Relaxed crystal structures

VRuP (Pnma), relaxed in r2SCAN:
{"group": "Pnma", "cell": {"a": 6.041, "b": 3.812, "c": 6.903}, "sites": [["V", "4c", 0.0249, 0.25, 0.6741], ["Ru", "4c", 0.1539, 0.25, 0.0588], ["P", "4c", 0.2698, 0.25, 0.3759]]}

VRuP (Pnma), no spin, relaxed in r2SCAN:
{"group": "Pnma", "cell": {"a": 6.11, "b": 3.641, "c": 6.96}, "sites": [["V", "4c", 0.0243, 0.25, 0.669], ["Ru", "4c", 0.1486, 0.25, 0.0638], ["P", "4c", 0.2635, 0.25, 0.3756]]}

TiRuP (Pnma), relaxed in r2SCAN:
{"group": "Pnma", "cell": {"a": 6.168, "b": 3.754, "c": 7.093}, "sites": [["Ti", "4c", 0.0255, 0.25, 0.6783], ["Ru", "4c", 0.1548, 0.25, 0.0599], ["P", "4c", 0.2701, 0.25, 0.3746]]}

TaRuP (P-62m), no spin, relaxed in r2SCAN:
{"group": "P-62m", "cell": {"a": 6.237, "c": 3.751}, "sites": [["Ta", "3g", 0.591, 0, 0.5], ["Ru", "3f", 0.2561, 0, 0], ["P", "2c", "1/3", "2/3", 0], ["P", "1b", 0, 0, 0.5]]}

MoRuP (Pnma), no spin, relaxed in r2SCAN:
{"group": "Pnma", "cell": {"a": 6, "b": 3.874, "c": 6.938}, "sites": [["Mo", "4c", 0.0254, 0.25, 0.6701], ["Ru", "4c", 0.1398, 0.25, 0.069], ["P", "4c", 0.2546, 0.25, 0.3842]]}

RuP (P213), no spin, relaxed in r2SCAN:
{"group": "P2_13", "cell": {"a": 4.704}, "sites": [["Ru", "4a", 0.1844, 0.1844, 0.1844], ["P", "4a", 0.8184, 0.8184, 0.8184]]}

VRuP (P-62m), relaxed in r2SCAN:
{"group": "P-62m", "cell": {"a": 6.118, "c": 3.671}, "sites": [["V", "3g", 0.5898, 0, 0.5], ["Ru", "3f", 0.2545, 0, 0], ["P", "2c", "1/3", "2/3", 0], ["P", "1b", 0, 0, 0.5]]}
